Relaxed structures from a DFT study of these cases:
- an O vacancy with added 2 H near the interface of amorphous Al2O3 on amorphous InGa3Zn2O8
- an O vacancy near the interface of amorphous Al2O3 on amorphous InGa3Zn2O8

They can include metastable forms and reference structures, such as a clean host or a free molecule. Learned potentials proposed many of the starting structures, and made any amorphous part.

A periodic cell (Al52Ga30H2In10O157Zn20, charge +3, net moment 1 μB), relaxed in HSE06:
271
Lattice="11 0 0 0 11 0 0 0 25.3497" pbc="T T T"
O 7.777 9.348 -0.002
Ga 8.377 3.763 0.219
O 0.256 9.945 0.194
In 2.546 3.857 0.379
Zn 7.26 0.25 0.533
Zn 3.734 0.611 0.636
H 6.302 6.665 0.781
Ga 9.517 9.207 0.762
Ga 5.575 5.095 1.036
O 3.744 5.494 1.012
Ga 3.112 7.243 1.122
O 5.809 3.179 1.198
O 8.868 5.386 1.19
In 10.881 6.172 1.227
O 1.344 7.763 1.306
Zn 7.843 6.931 1.626
O 0.332 0.965 1.73
O 3.021 2.274 1.651
O 9.024 2.9 1.724
Zn 10.947 2.875 1.732
O 3.23 10.104 1.736
Zn 1.352 9.909 1.882
O 8.867 10.547 2.031
O 9.69 7.838 2.14
O 6.184 0.386 2.184
O 0.725 4.517 2.354
Ga 6.027 2.122 2.659
O 3.909 7.728 2.726
O 5.866 5.443 2.903
O 7.096 8.003 3.017
Ga 10.147 0.384 3.076
Zn 8.442 4.044 3.138
Ga 2.768 1.998 3.425
In 7.176 10.011 3.421
Ga 5.545 7.215 3.468
O 0.223 9.825 3.541
Ga 3.775 9.889 3.455
Ga 10.505 8.095 3.804
O 4.595 2.501 3.878
O 7.285 2.6 3.905
Zn 4.635 4.526 4.005
O 0.751 6.728 3.965
O 2.736 0.34 4.107
Ga 1.193 4.797 4.106
O 9.999 1.743 4.326
Zn 2.633 7.166 4.303
O 5.329 9.738 4.391
H 8.568 6.172 4.546
O 1.74 2.967 4.568
O 8.514 5.218 4.664
O 2.988 5.266 4.71
O 8.504 10.676 4.891
O 2.861 8.927 4.982
Ga 8.242 1.558 5.129
Zn 1.447 10.322 5.068
O 5.052 7.239 5.229
O 9.742 7.929 5.462
Ga 5.311 2.385 5.615
O 5.718 4.19 5.727
O 0.413 4.642 5.843
Zn 10.678 2.795 5.856
O 6.569 1.145 6.041
Ga 4.485 8.863 5.991
Zn 10.759 6.42 6.344
Zn 4.678 5.878 6.448
O 8.707 2.811 6.527
In 7.575 4.722 6.55
In 2.346 3.833 6.577
In 9.069 9.575 6.652
O 0.437 10.244 6.656
O 3.903 2.375 6.79
O 4.464 10.432 7.008
O 7.057 9.181 7.244
O 1.314 7.068 7.328
Ga 6.245 10.805 7.314
O 0.903 2.411 7.468
O 9.266 5.663 7.542
O 6.246 6.057 7.636
Zn 1.434 0.513 7.798
O 3.558 5.07 7.782
O 4.137 8.049 7.827
Ga 0.793 8.72 7.751
O 8.904 0.201 8.121
O 10.034 8.632 8.345
Ga 4.413 1.887 8.485
In 8.049 2.115 8.516
O 6.108 1.131 8.664
O 7.117 3.993 8.734
Zn 2.786 6.712 8.683
Ga 3.807 9.783 8.724
In 6.139 7.84 8.809
O 1.933 9.593 8.836
O 3.134 0.708 8.937
Ga 5.365 4.833 8.916
Ga 0.346 2.731 9.244
O 9.613 3.224 9.548
Zn 8.729 5.077 9.483
O 4.52 3.285 9.667
O 5.447 9.675 9.661
O 0.221 0.889 9.76
O 1.6 3.935 9.845
Ga 9.573 10.949 9.849
O 7.798 7.151 9.889
Ga 9.493 7.863 9.905
O 4.898 6.282 9.979
Zn 1.893 0.074 10.399
O 10.083 6.215 10.418
Zn 6.268 0.219 10.567
O 8.19 1.029 10.571
O 2.067 6.92 10.577
Ga 3.087 3.344 10.832
O 9.785 9.439 10.942
In 0.757 5.379 11.225
O 2.983 9.779 11.264
O 2.457 1.752 11.518
In 9.177 2.571 11.727
Zn 7.839 6.341 11.801
Ga 4.465 6.355 11.771
Ga 2.195 8.271 11.86
O 3.566 4.667 12.034
O 5.325 1.018 12.063
O 10.992 3.53 12.085
O 8.185 4.45 12.095
O 6.083 6.96 12.408
Zn 3.688 0.128 12.496
O 10.308 1.029 12.804
Ga 1.081 1.534 12.789
Ga 9.883 9.101 12.83
O 3.486 7.457 12.945
O 8.503 7.874 12.942
O 0.64 8.31 12.968
O 0.709 5.629 13.311
Ga 6.209 1.85 13.407
O 1.982 0.033 13.469
Ga 6.755 8.284 13.548
O 8.057 2.105 13.61
O 6.025 3.664 13.662
Zn 4.154 4.118 13.759
Al 7.84 4.098 13.815
O 6.602 10.074 13.789
Al 0.173 4.054 13.866
O 1.381 2.768 14.049
Al 0.745 7.061 14.272
O 9.743 10.018 14.42
Ga 9.473 0.933 14.579
O 9.544 4.03 14.595
O 7.528 5.619 14.788
Al 3.769 7.494 14.776
O 4.241 5.71 14.988
O 5.565 1.382 15.128
O 5.799 7.633 15.086
O 3.408 9.294 15.056
Al 2.047 10.47 15.106
O 2.134 6.815 15.279
O 10.368 7.282 15.314
Al 6.525 10.871 15.329
O 3.351 3.424 15.497
Al 5.908 5.813 15.622
Al 8.809 6.5 15.729
Al 1.536 2.494 15.816
Al 2.577 5.115 15.818
O 8.12 0.392 15.92
O 10.576 1.903 15.881
O 0.869 4.286 15.86
Al 10.005 8.997 15.913
O 2.366 0.93 16.037
O 0.736 9.656 16.021
O 8.325 8.227 16.085
Al 4.859 2.716 16.175
Al 9.873 3.565 16.377
O 5.881 4.154 16.482
O 5.793 9.823 16.513
Al 6.652 8.239 16.724
Al 4.13 9.358 16.675
O 9.064 5.198 16.95
O 8.185 2.901 17.012
O 4.136 7.656 17.015
O 6.753 6.41 17.183
Al 7.383 4.453 17.381
Al 8.106 1.227 17.483
O 2.678 5.276 17.563
O 4.447 1.967 17.681
O 1.672 2.559 17.748
Al 1.251 9.64 17.742
O 3.035 10.186 17.667
Al 2.833 1.024 17.897
Al 2.913 6.953 18.046
O 10.323 9.144 18.126
O 10.468 3.495 18.181
O 1.515 7.981 18.22
O 6.683 0.638 18.349
Al 1.295 4.33 18.299
O 6.949 8.588 18.449
O 9.494 0.819 18.508
Al 0.062 1.809 18.522
O 1.056 0.214 18.57
O 0.274 5.77 18.572
Al 9.608 5.119 18.89
Al 7.371 6.894 18.932
Al 10.874 7.478 18.936
O 9.121 6.908 19.046
O 7.562 4.888 19.103
Al 5.292 1.614 19.242
Al 6.552 10.117 19.38
Al 9.605 10.251 19.367
O 3.553 0.933 19.671
O 3.533 6.738 19.691
O 5.014 9.325 19.936
O 2.012 4.224 20.041
O 0.627 1.891 20.223
O 6.075 2.982 20.173
O 6.143 6.615 20.246
O 8.097 9.978 20.273
Al 1.178 0.15 20.44
Al 4.773 7.703 20.524
O 5.897 0.52 20.641
Al 6.31 4.768 20.556
O 9.939 4.774 20.606
O 2.308 9.714 20.613
O 0.294 7.537 20.67
Al 3.96 10.533 20.709
Al 3.028 5.46 20.794
O 10.601 10.378 20.787
Al 1.444 3.01 21.229
Al 0.193 5.83 21.445
Al 6.802 1.869 21.529
O 4.512 4.753 21.48
Al 1.823 8.157 21.541
O 8.475 2.576 21.872
O 1.91 6.252 21.877
O 7.344 4.982 22.036
O 3.747 8.04 21.962
Al 7.97 9.948 22.026
Al 9.047 4.31 22.079
O 1.235 0.434 22.231
O 2.862 2.475 22.213
O 0.548 3.959 22.372
O 4.066 10.928 22.489
Al 4.287 3.418 22.639
Al 10.856 10.281 22.608
O 7.506 0.509 22.744
O 9.99 5.985 22.749
O 6.525 9.232 22.658
O 5.802 2.571 22.828
O 9.361 9.161 22.763
Al 2.67 0.871 23.043
O 0.982 8.863 23.043
Al 8.755 1.711 23.448
Al 9.502 7.5 23.43
Al 6.797 5.75 23.515
Al 5.52 10.628 23.479
Al 4.155 7.967 23.654
O 10.182 0.653 23.83
O 5.464 6.827 23.779
O 9.393 3.68 23.933
O 7.888 7.069 23.946
Al 0.15 4.016 24.05
Al 6.675 8.351 24.256
O 4.145 3.482 24.401
O 5.088 9.215 24.55
O 2.234 0.609 24.694
Al 5.849 2.628 24.697
O 2.792 7.818 24.709
O 5.366 0.836 24.832
O 6.722 4.506 24.786
Al 1.063 8.401 24.803
O 7.678 2.012 24.892
O 10.37 7.697 24.945
O 0.985 5.202 25.034
O 0.653 2.671 25.113
Al 0.507 0.829 25.189

A periodic cell (Al52Ga30In10O158Zn20), relaxed in r2SCAN:
270
Lattice="11 0 0 0 11 0 0 0 25.3497" pbc="T T T"
Ga 8.338 3.887 0.221
O 7.848 9.378 0.207
O 0.254 9.904 0.27
In 2.504 3.914 0.426
Zn 7.531 0.328 0.709
Zn 3.587 0.68 0.663
O 5.641 7.146 0.705
Ga 9.562 9.091 0.91
Ga 5.526 5.242 0.979
Ga 3.376 7.343 1.067
O 5.777 3.202 1.208
O 3.66 5.471 1.184
O 8.896 5.455 1.158
In 10.925 6.182 1.206
O 1.459 7.72 1.207
O 8.965 2.82 1.618
O 2.972 2.294 1.66
Zn 10.916 2.875 1.694
O 3.24 10.116 1.694
O 0.334 0.988 1.755
Zn 1.405 9.712 1.896
O 8.955 10.543 2.135
O 6.26 0.37 2.184
O 0.748 4.494 2.323
O 9.828 7.784 2.303
Ga 6.007 2.11 2.626
O 5.947 5.504 2.84
Zn 8.243 6.403 2.765
O 3.945 7.884 2.767
Ga 10.258 0.379 3.146
O 7.208 7.985 3.125
Zn 8.662 3.68 3.272
Ga 2.809 1.982 3.437
Ga 5.558 7.281 3.384
Ga 3.808 9.754 3.406
In 7.251 10.002 3.466
O 0.346 9.834 3.595
O 4.614 2.569 3.867
Zn 4.684 4.617 3.945
Ga 10.669 8.076 3.924
O 7.242 2.462 3.964
O 0.919 6.735 3.989
O 2.862 0.307 4.091
Ga 1.256 4.829 4.064
O 9.985 1.851 4.278
O 8.696 5.239 4.309
O 5.378 9.797 4.389
O 1.752 2.956 4.542
O 3.056 5.245 4.817
O 8.62 10.677 4.937
O 2.938 8.918 5.107
Zn 1.591 10.371 5.104
Ga 8.289 1.516 5.21
Zn 2.403 7.101 5.217
O 5.213 7.243 5.233
Ga 5.479 2.454 5.555
O 5.876 4.266 5.645
O 9.96 8.001 5.59
Zn 10.691 2.896 5.848
O 0.494 4.678 5.82
Ga 4.652 8.888 5.96
O 6.642 1.158 6.144
In 7.792 4.979 6.212
Zn 4.812 5.861 6.444
O 8.75 2.846 6.511
In 2.432 3.842 6.526
Zn 10.675 6.333 6.492
O 4.034 2.421 6.734
In 9.114 9.566 6.697
O 0.527 10.304 6.661
O 4.541 10.444 7.019
O 1.472 7.103 7.113
O 7.08 9.164 7.217
O 0.951 2.438 7.431
Ga 6.313 10.813 7.411
O 9.196 5.708 7.485
Zn 1.502 0.566 7.746
O 6.322 5.992 7.686
Ga 0.885 8.727 7.675
O 3.618 5.093 7.764
O 4.215 8.037 7.82
O 8.857 0.211 8.13
Ga 4.43 1.902 8.445
O 10.164 8.671 8.368
In 8.034 2.207 8.484
O 6.119 1.168 8.721
Zn 2.928 6.705 8.724
Ga 3.855 9.771 8.69
In 6.187 7.825 8.782
O 3.13 0.719 8.889
O 2.01 9.501 8.856
Ga 5.457 4.815 8.967
O 7.131 3.98 9.117
Ga 0.374 2.728 9.198
Zn 8.775 5.11 9.253
O 9.657 3.208 9.535
O 5.489 9.704 9.641
O 0.248 0.875 9.718
O 4.494 3.282 9.655
O 1.609 3.95 9.818
Ga 9.576 10.977 9.849
Ga 9.532 7.891 9.886
O 4.861 6.287 9.982
O 7.794 7.356 9.983
Zn 1.891 0.028 10.351
O 10.043 6.207 10.386
O 2.029 6.938 10.534
Zn 6.287 0.239 10.579
O 8.19 1.026 10.593
Ga 3.08 3.341 10.818
O 9.839 9.468 10.945
In 0.733 5.376 11.19
O 3.001 9.79 11.272
O 2.448 1.738 11.489
In 9.157 2.617 11.681
Zn 7.897 6.327 11.724
Ga 4.496 6.34 11.789
Ga 2.2 8.271 11.836
O 3.539 4.669 12.035
O 5.304 1.029 12.058
O 0.007 3.524 12.074
O 8.206 4.469 12.132
O 6.125 6.894 12.421
Zn 3.661 0.161 12.496
O 10.283 1.036 12.783
Ga 1.057 1.546 12.755
Ga 9.884 9.126 12.821
O 3.502 7.465 12.928
O 8.537 7.855 12.949
O 0.65 8.334 12.96
O 0.673 5.654 13.284
Ga 6.19 1.867 13.396
O 1.958 0.042 13.463
Ga 6.78 8.247 13.538
O 8.035 2.116 13.615
O 5.991 3.68 13.656
Zn 4.103 4.113 13.763
Al 7.832 4.102 13.82
O 6.597 10.044 13.762
Al 0.177 4.07 13.858
O 1.393 2.777 14.021
Al 0.728 7.081 14.257
O 9.731 10.025 14.423
Ga 9.455 0.94 14.563
O 9.543 4.033 14.581
O 7.511 5.618 14.78
Al 3.768 7.516 14.776
O 4.22 5.715 14.983
O 5.537 1.367 15.11
O 5.785 7.626 15.075
O 3.411 9.313 15.064
Al 2.039 10.48 15.108
O 2.123 6.839 15.25
O 10.363 7.292 15.319
Al 6.501 10.848 15.3
O 3.327 3.442 15.508
Al 5.891 5.804 15.61
Al 8.802 6.5 15.711
Al 1.527 2.518 15.798
O 0.861 4.313 15.821
Al 2.56 5.157 15.838
O 8.094 0.375 15.902
O 10.572 1.915 15.857
Al 9.985 9.006 15.938
O 2.344 0.956 16.021
O 0.721 9.663 16.015
O 8.297 8.222 16.069
Al 4.834 2.706 16.158
Al 9.848 3.57 16.365
O 5.859 4.14 16.465
O 5.779 9.812 16.502
Al 6.629 8.224 16.731
Al 4.114 9.364 16.713
O 8.155 2.881 16.945
O 9.046 5.194 16.919
O 4.119 7.654 17.01
O 6.737 6.386 17.167
Al 7.375 4.437 17.354
Al 8.047 1.218 17.467
O 2.654 5.318 17.587
O 2.97 10.206 17.633
O 4.398 1.958 17.653
O 1.64 2.588 17.741
Al 1.217 9.637 17.748
Al 2.775 1.035 17.897
Al 2.948 6.989 18.142
O 10.273 9.136 18.08
O 10.418 3.486 18.17
O 1.486 7.973 18.216
O 6.622 0.626 18.323
Al 1.286 4.352 18.337
O 9.457 0.832 18.466
Al 0.02 1.819 18.51
O 6.94 8.556 18.455
O 0.997 0.231 18.555
O 0.213 5.748 18.572
Al 9.555 5.077 18.938
Al 7.336 6.852 18.927
Al 10.845 7.454 18.941
O 7.6 4.798 19.074
O 9.086 6.886 19.07
Al 5.226 1.571 19.205
Al 9.545 10.262 19.329
Al 6.466 10.073 19.383
O 3.484 0.953 19.657
O 4.813 9.361 19.653
O 3.538 6.813 19.777
O 6.055 2.925 20.121
O 1.968 4.257 20.061
O 6.044 6.456 20.083
O 0.567 1.913 20.223
O 8.054 10.102 20.22
Al 1.085 0.164 20.456
Al 6.23 4.714 20.52
O 5.797 0.477 20.619
O 2.2 9.754 20.582
O 9.874 4.711 20.659
O 0.281 7.511 20.663
Al 4.992 7.844 20.651
Al 3.877 10.492 20.672
Al 3.025 5.505 20.819
O 10.54 10.332 20.751
Al 1.388 3.039 21.238
O 4.451 4.606 21.375
Al 6.65 1.833 21.482
Al 0.127 5.841 21.523
Al 1.821 8.163 21.53
O 6.345 8.601 21.604
O 1.88 6.252 21.928
O 3.674 8.203 21.902
Al 7.699 9.588 21.886
O 8.333 2.352 21.968
O 7.27 4.888 22.022
Al 8.958 4.225 22.137
O 2.768 2.461 22.245
O 1.096 0.422 22.253
O 0.482 3.976 22.39
O 4.002 10.942 22.482
Al 10.719 10.192 22.577
Al 4.206 3.41 22.662
O 9.858 6.043 22.749
O 9.19 9.07 22.704
O 5.7 2.479 22.84
O 7.184 0.108 22.854
Al 2.564 0.835 23.037
O 0.908 8.843 23.035
Al 6.643 5.762 23.444
O 5.067 6.38 23.404
Al 8.52 1.366 23.459
Al 9.313 7.482 23.528
Al 4.266 7.893 23.512
Al 5.454 10.797 23.533
O 10.027 0.489 23.862
O 9.31 3.781 23.94
O 7.648 7.113 24.022
Al 0.076 3.967 24.067
O 5.44 9.136 24.154
O 4.086 3.499 24.423
O 2.137 0.565 24.687
O 2.939 7.996 24.67
Al 5.751 2.62 24.764
O 6.673 4.562 24.813
Al 1.117 8.392 24.784
O 5.171 0.879 24.898
O 7.581 1.926 24.868
O 0.954 5.173 24.987
O 10.323 7.706 24.973
O 0.542 2.605 25.092
Al 6.646 8.185 25.063
Al 0.432 0.76 25.228
